Relaxed structures: MgTiO3

In MgTiO3, one Mg atom in 8 was replaced by Cu, Ag or In. All runs used one cell of 40 atoms, in which the atoms and the lattice relaxed.

Cu substituting for Mg in MgTiO3 (R3c), 1 in 8, spin-polarized, relaxed in r2SCAN (VASP):
40
Lattice="-0.0224 5.8909 4.6115 -5.0545 2.922 -4.5568 -5.0512 -2.8942 4.5709" pbc="T T T"
Mg -7.559 1.481 -2.274
O -4.377 1.41 -1.466
O -6.712 3.14 -1.452
O -4.075 4.274 -1.463
Ti -5.051 2.924 -0.638
O -3.194 -0.053 0.818
O -8.275 -0.043 0.798
O -5.947 1.668 0.814
O -0.936 1.745 0.834
O -8.58 2.826 0.822
O -3.545 2.831 0.831
O -5.731 4.374 0.838
O -3.405 6.059 0.839
O -6.016 7.269 0.851
Ti -7.602 1.484 1.643
Ti -2.552 1.475 1.654
Ti -5.057 5.877 1.673
Mg -0.025 2.926 2.281
Mg -5.064 2.957 2.295
O -9.182 4.562 3.016
O -4.37 -1.531 3.127
O -6.71 0.209 3.092
O -4.088 1.364 3.119
O -6.917 2.896 3.115
O -1.879 2.908 3.132
O -4.179 4.62 3.123
O -6.601 5.777 3.13
O -1.525 5.774 3.148
Ti -5.068 0.011 3.942
Ti -7.605 4.418 3.93
Ti -2.537 4.416 3.972
Mg -7.591 1.504 4.573
Mg -2.541 1.497 4.581
Mg -5.077 5.903 4.602
O -5.73 1.47 5.383
O -3.392 3.176 5.406
O -6.045 4.323 5.427
Ti -5.06 2.964 6.233
Mg -7.591 4.453 6.875
Cu -5.072 2.995 9.14

Cu substituting for Mg in MgTiO3 (R3c), 1 in 8, spin-polarized, relaxed in PBEsol (GPAW):
40
Lattice="-0.0236 5.9003 4.6035 -5.059 2.9254 -4.5459 -5.0589 -2.898 4.5632" pbc="T T T"
Mg -7.562 1.483 -2.253
O -4.396 1.413 -1.464
O -4.075 4.268 -1.459
O -6.713 3.157 -1.447
Ti -5.056 2.927 -0.633
Mg -2.544 4.403 0.016
O -3.185 -0.053 0.815
O -8.284 -0.038 0.79
O -5.967 1.68 0.81
O -0.946 1.753 0.828
O -8.598 2.82 0.823
O -3.556 2.821 0.829
O -5.724 4.384 0.835
O -3.414 6.078 0.837
O -6.023 7.272 0.847
Ti -7.615 1.485 1.643
Ti -2.553 1.474 1.654
Ti -5.062 5.887 1.672
Mg -0.027 2.929 2.29
Mg -5.07 2.961 2.306
O -9.184 4.579 3.002
O -4.386 -1.531 3.113
O -6.712 0.219 3.083
O -4.093 1.351 3.113
O -6.94 2.903 3.107
O -1.896 2.916 3.123
O -4.172 4.639 3.115
O -6.604 5.772 3.123
O -1.517 5.775 3.142
Ti -5.076 0.007 3.938
Ti -7.617 4.424 3.925
Ti -2.539 4.423 3.97
Mg -2.547 1.498 4.588
Mg -5.084 5.913 4.609
O -5.726 1.476 5.369
O -3.403 3.193 5.394
O -6.06 4.319 5.415
Ti -5.066 2.968 6.221
Mg -7.604 4.461 6.877
Cu -5.08 3.003 9.117

Ag substituting for Mg in MgTiO3 (R3c), 1 in 8, spin-polarized, relaxed in r2SCAN (VASP):
{"group": "R3", "cell": {"a": 10.205, "c": 13.782}, "sites": [["Ag", "3a", 0, 0, 0.0062], ["Mg", "3a", 0, 0, 0.4991], ["Mg", "9b", 0.0002, 0.5006, 0.9999], ["Mg", "9b", 0.1657, 0.8319, 0.8328], ["O", "9b", 0.0209, 0.8496, 0.7243], ["O", "9b", 0.0218, 0.1733, 0.2249], ["O", "9b", 0.0219, 0.3493, 0.7247], ["O", "9b", 0.0221, 0.673, 0.2268], ["O", "9b", 0.137, 0.6748, 0.7281], ["O", "9b", 0.1543, 0.4795, 0.2259], ["O", "9b", 0.1574, 0.1442, 0.3924], ["O", "9b", 0.1679, 0.0175, 0.8865], ["Ti", "3a", 0, 0, 0.2849], ["Ti", "3a", 0, 0, 0.7848], ["Ti", "9b", 0.0019, 0.5008, 0.2859], ["Ti", "9b", 0.168, 0.3382, 0.1204]]}

Ag substituting for Mg in MgTiO3 (R3c), 1 in 8, spin-polarized, relaxed in PBEsol (GPAW):
{"group": "R3", "cell": {"a": 10.213, "c": 13.749}, "sites": [["Ag", "3a", 0, 0, 0.0056], ["Mg", "3a", 0, 0, 0.5001], ["Mg", "9b", 0.0003, 0.5007, 0.0009], ["Mg", "9b", 0.1658, 0.8317, 0.8337], ["O", "9b", 0.0222, 0.8508, 0.724], ["O", "9b", 0.0229, 0.3503, 0.7246], ["O", "9b", 0.023, 0.1733, 0.2248], ["O", "9b", 0.0232, 0.6728, 0.2264], ["O", "9b", 0.1371, 0.6743, 0.7275], ["O", "9b", 0.1527, 0.4783, 0.2257], ["O", "9b", 0.158, 0.143, 0.3921], ["O", "9b", 0.1675, 0.0186, 0.8861], ["Ti", "3a", 0, 0, 0.285], ["Ti", "3a", 0, 0, 0.7848], ["Ti", "9b", 0.0015, 0.5006, 0.286], ["Ti", "9b", 0.1675, 0.3377, 0.1205]]}

In substituting for Mg in MgTiO3 (R3c), 1 in 8, spin-polarized, relaxed in r2SCAN (VASP):
{"group": "R3", "cell": {"a": 10.206, "c": 13.777}, "sites": [["In", "3a", 0, 0, 0.0051], ["Mg", "3a", 0, 0, 0.4968], ["Mg", "9b", 0.0004, 0.5008, 0.4997], ["Mg", "9b", 0.0021, 0.5012, 0.9991], ["O", "9b", 0.0207, 0.8472, 0.7242], ["O", "9b", 0.0211, 0.1736, 0.2243], ["O", "9b", 0.0212, 0.3475, 0.7251], ["O", "9b", 0.0219, 0.6742, 0.2257], ["O", "9b", 0.1466, 0.6752, 0.7273], ["O", "9b", 0.1562, 0.4797, 0.2248], ["O", "9b", 0.1579, 0.1448, 0.3918], ["O", "9b", 0.1626, 0.0159, 0.8908], ["Ti", "3a", 0, 0, 0.2851], ["Ti", "3a", 0, 0, 0.7846], ["Ti", "9b", 0.0075, 0.5048, 0.2863], ["Ti", "9b", 0.1671, 0.3394, 0.1213]]}

In substituting for Mg in MgTiO3 (R3c), 1 in 8, spin-polarized, relaxed in PBEsol (GPAW):
{"group": "R3", "cell": {"a": 10.213, "c": 13.749}, "sites": [["In", "3a", 0, 0, 0.0053], ["Mg", "3a", 0, 0, 0.4976], ["Mg", "9b", 0.0002, 0.5007, 0.5007], ["Mg", "9b", 0.0022, 0.5013, 0], ["O", "9b", 0.0219, 0.8484, 0.724], ["O", "9b", 0.0223, 0.1736, 0.2242], ["O", "9b", 0.0225, 0.3489, 0.7247], ["O", "9b", 0.023, 0.6739, 0.2253], ["O", "9b", 0.1463, 0.6749, 0.7268], ["O", "9b", 0.1544, 0.4786, 0.2245], ["O", "9b", 0.1585, 0.1436, 0.3913], ["O", "9b", 0.1624, 0.0172, 0.8906], ["Ti", "3a", 0, 0, 0.2852], ["Ti", "3a", 0, 0, 0.7848], ["Ti", "9b", 0.0072, 0.5045, 0.2865], ["Ti", "9b", 0.1668, 0.3389, 0.1213]]}
